Relaxed structures from a DFT study of the Si vacancy at the Si core of the basal 90° Shockley partial in SiC (P63mc)

They can include metastable forms and reference structures, such as a clean host or a free molecule. Learned potentials proposed many of the starting structures, and made any amorphous part.

The defect in the dipole's cell (C448Si447, charge +1, net moment 1 μB), relaxed in r2SCAN:
895
Lattice="19.5527 -20.1928 -1.5565 17.7566 20.1928 1.5522 0 0 12.3107" pbc="T T T"
Si 8.972 -2.387 -0.185
C 8.887 -5.507 -0.061
C 17.578 -17.961 -0.022
Si 19.37 -17.34 -0.015
C 19.456 -15.447 -0.014
Si 15.944 -14.789 -0.013
Si 21.245 -14.823 -0.015
C 15.973 -12.9 -0.012
C 21.285 -12.92 -0.016
Si 14.209 -12.268 -0.01
Si 19.514 -12.286 -0.014
Si 24.854 -12.311 -0.023
C 14.205 -10.397 -0.011
C 19.521 -10.394 -0.013
C 24.865 -10.397 -0.018
Si 12.429 -9.788 -0.01
Si 17.742 -9.763 -0.011
Si 23.084 -9.756 -0.015
Si 28.432 -9.76 -0.021
C 12.41 -7.915 -0.016
C 17.72 -7.87 -0.01
C 23.076 -7.842 -0.011
C 28.438 -7.826 -0.018
Si 8.881 -7.356 -0.032
Si 14.169 -7.28 -0.01
Si 19.488 -7.24 -0.009
Si 24.857 -7.196 -0.012
Si 30.23 -7.201 -0.026
C 14.128 -5.404 -0.007
C 19.435 -5.35 -0.006
C 24.831 -5.277 -0.008
C 30.25 -5.28 -0.035
Si 10.642 -4.888 -0.017
Si 5.405 -4.815 -0.021
Si 15.872 -4.746 -0.004
Si 21.198 -4.707 -0.007
Si 32.07 -4.679 -0.022
Si 26.615 -4.594 0.011
C 10.651 -3.056 -0.007
C 5.485 -2.928 -0.02
C 15.775 -2.855 0.004
C 21.088 -2.811 -0.006
C 32.143 -2.77 -0.03
C 26.573 -2.634 0.049
Si 13.988 -2.253 0.006
Si 3.784 -2.239 0.007
Si 19.267 -2.198 -0.001
Si 24.649 -2.11 0.008
Si 30.359 -2.092 -0.046
C 13.79 -0.365 0.031
C 19.072 -0.312 0.005
C 35.986 -0.299 -0.026
C 4.049 -0.347 0.066
Si 5.93 0.242 0.12
Si 11.994 0.229 0.073
Si 27.187 0.563 0.423
Si 9.406 0.204 1.202
C 8.068 -3.03 1.363
Si 25.098 0.533 1.428
C 8.97 2.096 1.412
C 20.23 -17.979 1.527
C 22.121 -15.466 1.525
C 16.811 -15.427 1.524
Si 23.921 -14.852 1.518
Si 18.589 -14.804 1.523
C 13.329 -12.876 1.529
C 18.625 -12.909 1.524
C 23.955 -12.939 1.518
Si 16.86 -12.276 1.525
Si 22.18 -12.296 1.522
C 11.55 -10.408 1.531
C 16.861 -10.394 1.527
C 22.191 -10.394 1.524
C 27.539 -10.407 1.517
Si 9.771 -9.811 1.53
Si 15.085 -9.772 1.528
Si 20.408 -9.761 1.526
Si 25.76 -9.756 1.52
C 9.763 -7.946 1.515
C 15.062 -7.89 1.527
C 20.391 -7.86 1.529
C 25.76 -7.83 1.524
Si 11.527 -7.325 1.529
Si 16.823 -7.254 1.53
Si 22.165 -7.226 1.528
Si 27.543 -7.184 1.523
C 6.253 -5.459 1.516
C 11.507 -5.464 1.531
C 16.771 -5.369 1.533
C 22.119 -5.329 1.53
C 27.55 -5.256 1.527
Si 8.026 -4.879 1.458
Si 13.239 -4.786 1.531
Si 18.524 -4.725 1.533
Si 23.889 -4.674 1.529
Si 29.378 -4.649 1.519
C 2.879 -2.871 1.538
C 13.167 -2.895 1.544
C 18.415 -2.831 1.538
C 23.785 -2.778 1.533
C 29.447 -2.752 1.515
Si 6.368 -2.36 1.525
Si 11.394 -2.311 1.528
Si 16.611 -2.215 1.545
Si 21.945 -2.175 1.535
Si 33.106 -2.165 1.512
C 1.332 -0.316 1.541
C 21.727 -0.293 1.538
C 33.34 -0.273 1.473
Si 19.916 0.328 1.547
Si 35.149 0.342 1.508
Si 29.924 0.406 1.513
C 3.351 2.193 1.546
C 19.741 2.218 1.55
Si 5.182 2.795 1.541
Si 10.756 2.758 1.515
Si 31.865 2.904 1.541
C 5.25 4.697 1.532
C 10.691 4.662 1.53
C 16.076 4.713 1.547
C 31.926 4.787 1.544
Si 7.058 5.307 1.506
Si 12.473 5.317 1.54
Si 17.847 5.354 1.549
C 7.079 7.231 1.523
C 12.446 7.23 1.54
C 17.803 7.25 1.548
C 28.43 7.326 1.548
Si 10.657 7.856 1.535
Si 16.017 7.871 1.545
C 10.658 9.778 1.536
C 16.007 9.768 1.543
C 21.33 9.761 1.546
C 26.643 9.772 1.545
Si 14.229 10.407 1.539
Si 19.559 10.394 1.545
Si 24.867 10.378 1.545
C 24.864 12.246 1.538
C 14.245 12.317 1.538
C 19.569 12.286 1.543
Si 16.037 12.934 1.54
Si 21.346 12.896 1.542
C 16.085 14.831 1.54
C 21.385 14.779 1.541
Si 17.884 15.452 1.544
C 17.989 17.35 1.547
Si 16.24 18 1.54
Si 27.66 -2.081 1.592
C 11.156 -0.42 1.594
C 16.404 -0.329 1.564
Si 3.145 0.302 1.561
Si 14.578 0.286 1.587
C 14.391 2.179 1.553
C 30.092 2.296 1.561
C 24.923 2.383 1.57
Si 16.164 2.822 1.551
Si 21.485 2.86 1.552
Si 26.67 3.001 1.638
C 21.409 4.743 1.556
C 26.673 4.85 1.595
Si 23.158 5.398 1.565
Si 28.432 5.466 1.556
C 23.126 7.276 1.557
Si 21.348 7.883 1.552
Si 26.654 7.912 1.558
C 6.742 -0.524 1.756
C 28.167 -0.238 1.763
C 8.275 -0.528 2.47
Si 8.805 -2.359 2.905
Si 8.881 -7.343 3.049
C 8.876 -5.482 3.022
Si 24.686 -2.123 3.044
Si 30.41 -2.104 3.047
C 24.445 -0.241 3.029
C 30.827 -0.244 2.991
Si 32.567 0.369 3.035
Si 7.943 2.719 2.97
C 7.956 4.643 3.024
C 17.576 -17.96 3.059
Si 19.369 -17.338 3.064
C 19.454 -15.446 3.063
Si 15.957 -14.773 3.063
Si 21.243 -14.822 3.062
C 15.981 -12.891 3.066
C 21.283 -12.92 3.061
Si 14.212 -12.27 3.068
Si 19.513 -12.286 3.064
Si 24.856 -12.314 3.054
C 14.208 -10.4 3.068
C 19.52 -10.394 3.065
C 24.866 -10.4 3.059
Si 12.432 -9.793 3.069
Si 17.742 -9.764 3.066
Si 23.083 -9.759 3.063
Si 28.432 -9.761 3.057
C 12.417 -7.926 3.063
C 17.719 -7.872 3.068
C 23.074 -7.846 3.066
C 28.439 -7.828 3.061
Si 14.172 -7.281 3.065
Si 19.487 -7.241 3.068
Si 24.854 -7.204 3.063
Si 30.231 -7.203 3.065
C 14.131 -5.405 3.066
C 19.434 -5.351 3.071
C 24.828 -5.291 3.063
C 30.255 -5.284 3.071
Si 5.405 -4.821 3.065
Si 10.615 -4.832 3.051
Si 15.872 -4.744 3.072
Si 21.196 -4.709 3.069
Si 32.082 -4.691 3.063
Si 26.614 -4.625 3.056
C 5.49 -2.942 3.072
C 10.572 -2.937 3.058
C 15.771 -2.851 3.081
C 21.085 -2.815 3.072
C 32.173 -2.796 3.066
C 26.57 -2.694 3.056
Si 3.778 -2.249 3.077
Si 13.979 -2.247 3.088
Si 19.267 -2.199 3.078
C 3.965 -0.351 3.105
C 13.705 -0.364 3.143
C 19.072 -0.315 3.083
C 35.989 -0.298 3.061
Si 5.762 0.239 3.143
Si 0.496 0.323 3.085
Si 17.262 0.312 3.092
Si 22.583 0.357 3.066
C 6.067 2.13 3.064
C 11.667 2.121 3.087
C 17.084 2.205 3.088
C 22.372 2.24 3.096
C 32.717 2.262 3.069
Si 2.487 2.83 3.088
Si 13.459 2.783 3.092
Si 18.84 2.841 3.088
Si 24.086 2.923 3.121
Si 34.491 2.877 3.069
Si 29.286 3.01 3.094
C 13.382 4.683 3.082
C 18.753 4.728 3.089
C 24.043 4.791 3.118
C 29.307 4.858 3.087
Si 9.761 5.28 3.064
Si 15.163 5.336 3.085
Si 20.513 5.368 3.094
Si 25.792 5.439 3.13
Si 31.077 5.445 3.082
C 9.76 7.211 3.072
C 15.125 7.241 3.083
C 20.471 7.257 3.091
C 25.776 7.303 3.105
Si 7.979 7.862 3.066
Si 13.336 7.863 3.081
Si 18.689 7.876 3.086
Si 23.999 7.896 3.097
Si 29.314 7.924 3.086
C 13.332 9.772 3.079
C 18.673 9.764 3.084
C 23.984 9.763 3.086
Si 11.553 10.422 3.076
Si 16.899 10.401 3.081
Si 22.212 10.386 3.085
C 11.564 12.349 3.076
C 16.914 12.301 3.08
C 22.215 12.266 3.081
Si 18.697 12.918 3.082
Si 23.989 12.865 3.076
Si 13.363 12.956 3.076
C 18.746 14.809 3.082
C 13.402 14.859 3.074
Si 20.534 15.426 3.082
Si 15.214 15.472 3.079
C 15.315 17.372 3.079
Si 18.901 17.98 3.088
Si 11.823 0.221 3.189
C 27.541 2.374 3.175
Si 27.902 0.567 3.455
Si 8.338 0.213 4.292
Si 29.996 0.562 4.444
C 8.054 -3.008 4.496
C 8.797 2.081 4.501
C 20.226 -17.977 4.603
Si 22.036 -17.36 4.607
C 22.119 -15.464 4.6
C 16.808 -15.428 4.602
Si 23.92 -14.851 4.594
Si 18.588 -14.806 4.603
C 13.327 -12.882 4.607
C 18.625 -12.91 4.603
C 23.954 -12.939 4.593
Si 16.86 -12.275 4.605
Si 22.179 -12.297 4.599
C 11.55 -10.412 4.608
C 16.861 -10.393 4.607
C 22.19 -10.396 4.601
C 27.539 -10.408 4.594
Si 9.773 -9.812 4.605
Si 15.085 -9.771 4.607
Si 20.408 -9.762 4.604
Si 25.759 -9.759 4.598
C 9.764 -7.949 4.588
C 15.061 -7.888 4.606
C 20.39 -7.861 4.606
C 25.757 -7.833 4.602
Si 11.526 -7.323 4.592
Si 16.822 -7.254 4.608
Si 22.165 -7.227 4.604
Si 27.54 -7.19 4.599
C 6.254 -5.466 4.598
C 11.505 -5.458 4.584
C 16.77 -5.369 4.611
C 22.12 -5.329 4.607
C 27.53 -5.254 4.604
Si 8.018 -4.87 4.557
Si 13.246 -4.797 4.605
Si 18.524 -4.726 4.611
Si 23.893 -4.677 4.598
Si 29.334 -4.603 4.591
C 2.882 -2.866 4.619
C 13.181 -2.917 4.615
C 18.414 -2.833 4.616
C 23.805 -2.773 4.595
C 29.327 -2.628 4.583
Si 11.413 -2.364 4.628
Si 6.372 -2.301 4.608
Si 16.613 -2.216 4.62
Si 21.95 -2.178 4.606
Si 33.117 -2.166 4.596
Si 27.394 -2.08 4.633
C 1.347 -0.316 4.636
C 16.416 -0.33 4.628
C 21.737 -0.296 4.604
C 33.358 -0.275 4.592
Si 14.602 0.288 4.643
Si 19.918 0.327 4.617
Si 35.157 0.343 4.607
Si 25.18 0.381 4.628
C 3.365 2.188 4.63
C 14.406 2.182 4.626
C 19.74 2.217 4.629
C 24.983 2.269 4.65
C 30.157 2.407 4.615
Si 10.687 2.685 4.599
Si 5.202 2.781 4.625
Si 16.171 2.825 4.626
Si 21.484 2.858 4.634
Si 31.905 2.951 4.608
C 10.658 4.621 4.61
C 5.257 4.687 4.612
C 16.079 4.714 4.624
C 21.408 4.742 4.636
C 31.949 4.819 4.616
Si 7.065 5.293 4.585
Si 12.456 5.297 4.617
Si 17.848 5.355 4.626
Si 23.157 5.402 4.648
Si 28.432 5.454 4.634
C 7.082 7.223 4.601
C 12.438 7.219 4.617
C 17.804 7.251 4.625
C 23.124 7.277 4.638
C 28.43 7.317 4.626
Si 10.655 7.856 4.612
Si 16.018 7.872 4.622
Si 21.347 7.883 4.631
Si 26.655 7.906 4.641
C 10.658 9.778 4.614
C 16.007 9.768 4.62
C 21.33 9.761 4.624
C 26.643 9.766 4.625
Si 14.23 10.408 4.618
Si 19.559 10.394 4.623
Si 24.869 10.379 4.623
C 24.866 12.25 4.615
C 14.246 12.318 4.617
C 19.569 12.285 4.621
Si 16.037 12.934 4.619
Si 21.345 12.895 4.621
C 16.086 14.829 4.619
C 21.383 14.777 4.62
Si 17.885 15.453 4.622
C 17.992 17.351 4.627
Si 16.243 17.999 4.621
C 6.59 -0.404 4.685
Si 3.173 0.297 4.663
Si 26.689 2.95 4.707
C 26.68 4.813 4.674
C 11.026 -0.534 4.838
C 26.953 -0.255 4.818
C 9.482 -0.555 5.513
Si 8.972 -2.387 5.97
C 30.656 -0.196 6.044
C 17.572 -17.961 6.137
Si 19.367 -17.34 6.142
C 19.454 -15.448 6.142
Si 15.946 -14.784 6.141
Si 21.244 -14.824 6.141
C 15.974 -12.898 6.143
C 21.284 -12.921 6.14
Si 14.209 -12.27 6.145
Si 19.513 -12.287 6.142
Si 24.853 -12.313 6.132
C 14.205 -10.399 6.145
C 19.521 -10.395 6.143
C 24.864 -10.399 6.137
Si 12.429 -9.789 6.145
Si 17.742 -9.763 6.145
Si 23.081 -9.761 6.14
Si 28.432 -9.763 6.134
C 12.411 -7.916 6.139
C 17.719 -7.871 6.146
C 23.07 -7.85 6.143
C 28.437 -7.827 6.139
Si 8.882 -7.356 6.123
Si 14.169 -7.28 6.145
Si 19.487 -7.241 6.146
Si 24.848 -7.214 6.141
Si 30.227 -7.199 6.134
C 8.887 -5.507 6.094
C 14.128 -5.404 6.149
C 19.434 -5.351 6.149
C 24.814 -5.301 6.144
C 30.244 -5.264 6.13
Si 10.642 -4.887 6.138
Si 5.405 -4.815 6.134
Si 21.197 -4.71 6.146
Si 26.596 -4.672 6.149
Si 32.071 -4.677 6.134
C 10.651 -3.056 6.148
C 5.485 -2.928 6.136
C 21.088 -2.814 6.147
C 32.135 -2.771 6.129
Si 30.358 -2.076 6.093
C 24.329 -0.267 6.146
C 35.991 -0.299 6.148
Si 32.5 0.385 6.107
C 11.694 2.122 6.143
C 32.704 2.267 6.146
Si 7.954 2.722 6.089
C 7.96 4.646 6.123
Si 9.762 5.283 6.144
C 9.761 7.213 6.15
Si 7.979 7.862 6.143
Si 15.872 -4.747 6.151
C 15.775 -2.856 6.159
C 26.521 -2.736 6.178
Si 13.988 -2.253 6.161
Si 3.784 -2.239 6.163
Si 19.267 -2.199 6.154
Si 24.626 -2.135 6.157
C 13.79 -0.365 6.185
C 4.048 -0.347 6.222
C 19.073 -0.314 6.16
Si 11.994 0.229 6.228
Si 0.489 0.325 6.164
Si 17.252 0.311 6.171
Si 22.544 0.348 6.156
C 6.099 2.139 6.181
C 17.08 2.203 6.168
C 22.379 2.236 6.172
Si 13.471 2.795 6.155
Si 18.838 2.839 6.168
Si 24.106 2.904 6.181
Si 34.487 2.876 6.15
Si 29.286 2.98 6.161
C 13.387 4.69 6.157
C 18.75 4.726 6.167
C 24.05 4.774 6.184
C 29.3 4.836 6.166
Si 15.165 5.339 6.16
Si 20.51 5.368 6.171
Si 25.806 5.402 6.215
Si 31.073 5.438 6.156
C 15.127 7.242 6.16
C 20.469 7.256 6.168
C 25.782 7.279 6.187
Si 13.337 7.862 6.155
Si 18.687 7.876 6.165
Si 24.004 7.888 6.176
Si 29.312 7.919 6.164
C 13.333 9.771 6.155
C 18.673 9.764 6.162
C 23.988 9.757 6.163
Si 11.554 10.419 6.155
Si 16.899 10.4 6.16
Si 22.215 10.383 6.162
C 11.567 12.343 6.158
C 16.915 12.301 6.159
C 22.217 12.264 6.159
Si 18.698 12.918 6.16
Si 23.99 12.862 6.155
Si 13.365 12.954 6.158
C 18.747 14.81 6.161
C 13.406 14.856 6.161
Si 20.534 15.429 6.161
Si 15.218 15.47 6.16
C 15.321 17.369 6.163
Si 18.904 17.981 6.17
Si 5.929 0.242 6.275
C 27.553 2.308 6.262
Si 27.452 0.413 6.578
Si 9.406 0.204 7.357
C 8.068 -3.03 7.518
Si 8.027 -4.879 7.613
Si 25.191 0.467 7.627
Si 29.842 0.501 7.56
C 8.97 2.096 7.567
C 20.226 -17.979 7.683
C 22.119 -15.466 7.681
C 16.804 -15.429 7.679
Si 23.921 -14.853 7.674
Si 18.585 -14.806 7.679
C 13.327 -12.883 7.685
C 18.624 -12.911 7.68
C 23.954 -12.94 7.674
Si 16.859 -12.277 7.681
Si 22.179 -12.297 7.678
C 11.55 -10.413 7.685
C 16.86 -10.395 7.683
C 22.19 -10.395 7.681
C 27.539 -10.406 7.673
Si 9.773 -9.811 7.684
Si 15.085 -9.773 7.684
Si 20.407 -9.763 7.682
Si 25.758 -9.76 7.677
C 9.764 -7.946 7.669
C 15.062 -7.891 7.683
C 20.389 -7.863 7.685
C 25.756 -7.833 7.68
Si 11.528 -7.325 7.684
Si 16.822 -7.255 7.685
Si 22.162 -7.23 7.683
Si 27.541 -7.199 7.683
C 6.253 -5.46 7.671
C 11.507 -5.464 7.686
C 16.771 -5.37 7.689
C 22.115 -5.334 7.686
C 27.536 -5.262 7.689
Si 13.239 -4.786 7.687
Si 18.524 -4.726 7.689
Si 23.882 -4.684 7.686
Si 29.353 -4.643 7.672
C 2.88 -2.872 7.694
C 13.167 -2.895 7.699
C 18.414 -2.833 7.693
C 23.776 -2.788 7.691
C 29.366 -2.669 7.662
Si 6.369 -2.36 7.68
Si 11.394 -2.311 7.683
Si 27.514 -2.29 7.68
Si 16.611 -2.216 7.7
Si 21.935 -2.181 7.692
Si 33.091 -2.16 7.671
C 11.157 -0.42 7.749
C 1.335 -0.316 7.702
C 16.401 -0.33 7.718
C 21.722 -0.299 7.695
C 33.315 -0.269 7.656
Si 3.147 0.302 7.719
Si 14.576 0.286 7.741
Si 19.912 0.326 7.702
Si 35.138 0.344 7.679
C 3.351 2.193 7.703
C 14.39 2.179 7.708
C 19.743 2.217 7.705
C 24.973 2.315 7.731
C 30.094 2.344 7.694
Si 5.182 2.795 7.697
Si 10.756 2.758 7.671
Si 16.162 2.822 7.705
Si 21.488 2.859 7.708
Si 31.872 2.92 7.685
C 5.25 4.697 7.688
C 10.691 4.662 7.686
C 16.074 4.713 7.701
C 21.408 4.742 7.711
C 31.928 4.795 7.694
Si 7.058 5.307 7.661
Si 12.473 5.317 7.695
Si 17.845 5.354 7.704
Si 23.16 5.39 7.72
Si 28.435 5.446 7.714
C 7.079 7.23 7.679
C 12.446 7.23 7.695
C 17.802 7.25 7.703
C 23.125 7.269 7.712
C 28.429 7.311 7.704
Si 10.657 7.855 7.691
Si 16.016 7.871 7.7
Si 21.348 7.881 7.707
Si 26.657 7.907 7.714
C 10.658 9.777 7.693
C 16.007 9.768 7.698
C 21.332 9.759 7.702
C 26.645 9.768 7.7
Si 14.229 10.406 7.696
Si 19.56 10.394 7.7
Si 24.869 10.376 7.7
C 24.865 12.245 7.693
C 14.246 12.316 7.697
C 19.57 12.285 7.698
Si 16.037 12.933 7.698
Si 21.347 12.895 7.697
C 16.086 14.829 7.7
C 21.385 14.778 7.697
Si 17.885 15.452 7.701
C 17.992 17.349 7.707
Si 16.243 17.999 7.701
Si 26.726 2.875 7.826
C 26.7 4.765 7.773
C 6.742 -0.524 7.912
C 8.276 -0.528 8.625
Si 8.805 -2.359 9.061
C 30.624 -0.2 9.119
Si 7.944 2.718 9.125
C 17.563 -17.961 9.212
Si 19.361 -17.34 9.218
C 19.451 -15.447 9.218
Si 15.952 -14.777 9.221
Si 21.241 -14.823 9.218
C 15.978 -12.894 9.221
C 21.282 -12.92 9.217
Si 14.211 -12.273 9.224
Si 19.512 -12.287 9.22
Si 24.855 -12.314 9.21
C 14.207 -10.402 9.223
C 19.52 -10.395 9.221
C 24.866 -10.399 9.216
Si 12.432 -9.794 9.223
Si 17.741 -9.764 9.223
Si 23.083 -9.759 9.219
Si 28.432 -9.761 9.215
C 12.417 -7.926 9.217
C 17.718 -7.872 9.224
C 23.074 -7.845 9.221
C 28.436 -7.825 9.222
Si 8.881 -7.343 9.203
Si 14.171 -7.282 9.22
Si 19.486 -7.242 9.224
Si 24.854 -7.205 9.221
Si 30.226 -7.197 9.218
C 8.876 -5.482 9.176
C 14.131 -5.405 9.222
C 19.433 -5.352 9.227
C 24.825 -5.286 9.223
C 30.24 -5.261 9.22
Si 5.406 -4.821 9.22
Si 10.615 -4.832 9.206
Si 15.872 -4.745 9.228
Si 21.195 -4.711 9.227
Si 32.068 -4.675 9.216
Si 26.607 -4.637 9.232
C 5.491 -2.942 9.227
C 10.573 -2.937 9.213
C 15.771 -2.851 9.236
C 21.081 -2.818 9.23
C 32.127 -2.769 9.211
C 26.553 -2.653 9.229
Si 3.78 -2.249 9.233
Si 13.979 -2.246 9.243
Si 19.264 -2.2 9.233
Si 24.655 -2.123 9.212
Si 30.348 -2.073 9.211
C 19.062 -0.316 9.234
C 24.44 -0.251 9.189
C 35.981 -0.298 9.222
Si 0.493 0.323 9.243
Si 17.257 0.312 9.245
Si 22.576 0.356 9.218
Si 32.471 0.385 9.18
C 6.068 2.13 9.22
C 11.667 2.121 9.242
C 17.082 2.204 9.242
C 22.38 2.238 9.247
C 32.692 2.266 9.221
Si 2.485 2.83 9.244
Si 13.459 2.783 9.247
Si 18.837 2.842 9.241
Si 34.478 2.875 9.225
C 7.956 4.643 9.179
C 13.382 4.683 9.237
C 18.75 4.728 9.243
C 29.302 4.841 9.247
Si 9.761 5.279 9.219
Si 15.162 5.336 9.241
Si 20.509 5.369 9.246
Si 31.075 5.438 9.239
C 9.76 7.211 9.228
C 15.125 7.241 9.239
C 20.468 7.257 9.244
Si 7.979 7.862 9.222
Si 13.335 7.863 9.236
Si 18.687 7.877 9.241
Si 24.002 7.892 9.248
Si 29.312 7.918 9.242
C 13.331 9.773 9.235
C 18.673 9.764 9.239
C 23.987 9.76 9.24
Si 11.552 10.423 9.232
Si 16.899 10.401 9.237
Si 22.214 10.384 9.24
C 16.916 12.3 9.236
C 22.216 12.265 9.236
C 11.562 12.354 9.233
Si 18.698 12.918 9.238
Si 23.989 12.864 9.231
Si 13.362 12.96 9.234
C 18.747 14.809 9.239
C 13.397 14.866 9.233
Si 20.534 15.426 9.238
Si 15.212 15.475 9.236
C 15.304 17.376 9.236
Si 18.903 17.98 9.246
C 3.968 -0.351 9.261
C 13.705 -0.364 9.298
Si 5.763 0.239 9.299
Si 11.823 0.221 9.344
Si 24.103 2.907 9.269
Si 29.296 2.994 9.261
C 24.049 4.778 9.263
Si 25.8 5.418 9.277
C 25.779 7.289 9.253
C 27.62 2.165 9.441
C 27.981 0.759 10.079
Si 8.339 0.212 10.447
Si 29.82 0.594 10.608
Si 23.92 -14.851 10.749
C 23.954 -12.938 10.749
C 27.538 -10.407 10.75
C 9.764 -7.948 10.742
Si 11.526 -7.323 10.747
C 11.505 -5.458 10.739
Si 8.018 -4.87 10.712
C 8.054 -3.009 10.651
C 29.323 -2.622 10.743
Si 33.095 -2.161 10.746
C 21.713 -0.296 10.745
C 33.297 -0.268 10.726
C 8.798 2.081 10.657
Si 7.065 5.293 10.741
C 20.225 -17.977 10.755
Si 22.035 -17.36 10.76
C 22.119 -15.464 10.755
C 16.805 -15.431 10.759
Si 18.585 -14.807 10.759
C 13.327 -12.884 10.764
C 18.624 -12.911 10.759
Si 16.859 -12.277 10.761
Si 22.179 -12.296 10.755
C 11.55 -10.41 10.762
C 16.86 -10.395 10.762
C 22.191 -10.393 10.758
Si 9.773 -9.811 10.759
Si 15.084 -9.771 10.761
Si 20.408 -9.761 10.76
Si 25.759 -9.756 10.755
C 15.061 -7.888 10.761
C 20.391 -7.86 10.762
C 25.758 -7.828 10.759
Si 16.822 -7.254 10.763
Si 22.166 -7.225 10.762
Si 27.538 -7.18 10.762
C 6.254 -5.465 10.753
C 16.77 -5.369 10.766
C 22.122 -5.327 10.764
C 27.528 -5.234 10.769
Si 13.246 -4.797 10.761
Si 18.524 -4.725 10.767
Si 23.893 -4.67 10.765
Si 29.328 -4.594 10.755
C 2.882 -2.866 10.773
C 13.181 -2.916 10.771
C 18.413 -2.833 10.772
C 23.805 -2.772 10.761
Si 11.413 -2.364 10.783
Si 6.373 -2.301 10.763
Si 16.612 -2.216 10.776
Si 21.947 -2.176 10.764
Si 27.426 -1.988 10.8
C 6.591 -0.404 10.841
C 1.35 -0.316 10.789
C 16.415 -0.33 10.784
Si 3.174 0.297 10.817
Si 14.602 0.288 10.799
Si 19.907 0.327 10.765
Si 35.126 0.345 10.752
Si 25.187 0.41 10.759
C 3.365 2.188 10.785
C 14.406 2.182 10.781
C 19.736 2.218 10.778
C 24.983 2.288 10.806
C 30.148 2.4 10.783
Si 10.687 2.685 10.755
Si 5.202 2.78 10.78
Si 16.17 2.825 10.781
Si 21.479 2.861 10.782
Si 31.893 2.945 10.772
C 10.658 4.621 10.765
C 5.257 4.687 10.768
C 16.079 4.715 10.779
C 21.406 4.744 10.785
C 26.682 4.813 10.817
C 31.942 4.813 10.776
Si 12.456 5.297 10.773
Si 17.848 5.356 10.781
Si 23.153 5.404 10.791
Si 28.436 5.448 10.796
C 7.081 7.223 10.756
C 12.438 7.219 10.773
C 17.804 7.251 10.78
C 23.123 7.279 10.786
C 28.431 7.313 10.784
Si 10.654 7.856 10.767
Si 16.017 7.872 10.777
Si 21.346 7.884 10.783
Si 26.656 7.907 10.788
C 10.657 9.778 10.769
C 16.007 9.768 10.775
C 21.33 9.761 10.779
C 26.644 9.767 10.776
Si 14.23 10.409 10.773
Si 19.559 10.394 10.778
Si 24.869 10.379 10.777
C 24.866 12.25 10.769
C 14.246 12.32 10.772
C 19.569 12.285 10.776
Si 16.037 12.935 10.774
Si 21.345 12.895 10.775
C 16.085 14.832 10.774
C 21.384 14.777 10.775
Si 17.885 15.454 10.777
C 17.988 17.353 10.782
Si 16.237 18.001 10.776
C 27.048 -0.091 10.902
Si 26.698 2.954 10.876
C 11.027 -0.534 10.993
C 9.483 -0.555 11.668
C 30.576 -0.196 12.19
Si 7.954 2.722 12.244
C 24.285 -0.258 12.256
Si 0.486 0.324 12.311
Si 17.252 0.312 12.327
Si 22.523 0.349 12.287
Si 32.458 0.387 12.255
C 6.099 2.139 12.336
C 11.694 2.123 12.298
C 17.08 2.204 12.323
C 22.365 2.241 12.317
C 32.696 2.264 12.305
Si 13.472 2.795 12.311
Si 18.838 2.839 12.321
Si 24.08 2.932 12.327
Si 34.48 2.873 12.308
Si 29.276 2.964 12.344
C 7.96 4.646 12.279
C 13.387 4.69 12.313
C 18.751 4.727 12.321
C 24.04 4.796 12.327
C 29.302 4.829 12.333
Si 9.762 5.283 12.299
Si 15.166 5.339 12.315
Si 20.511 5.368 12.325
Si 31.07 5.434 12.318
C 9.761 7.213 12.305
C 15.127 7.242 12.315
C 20.47 7.257 12.323
C 25.777 7.3 12.33
Si 7.979 7.862 12.299
Si 13.337 7.862 12.31
Si 18.688 7.876 12.32
Si 24 7.895 12.325
Si 29.314 7.923 12.319
C 13.333 9.771 12.31
C 18.673 9.764 12.317
C 23.985 9.762 12.317
Si 11.554 10.42 12.307
Si 16.899 10.401 12.314
Si 22.213 10.385 12.317
C 11.567 12.345 12.306
C 16.915 12.301 12.313
C 22.216 12.265 12.314
Si 18.698 12.919 12.314
Si 23.99 12.862 12.31
Si 13.363 12.959 12.31
C 18.747 14.81 12.315
C 13.4 14.864 12.308
Si 20.535 15.429 12.316
Si 15.212 15.475 12.312
C 15.306 17.376 12.311
Si 18.904 17.981 12.324
C 27.528 2.371 12.437
Si 25.793 5.434 12.351
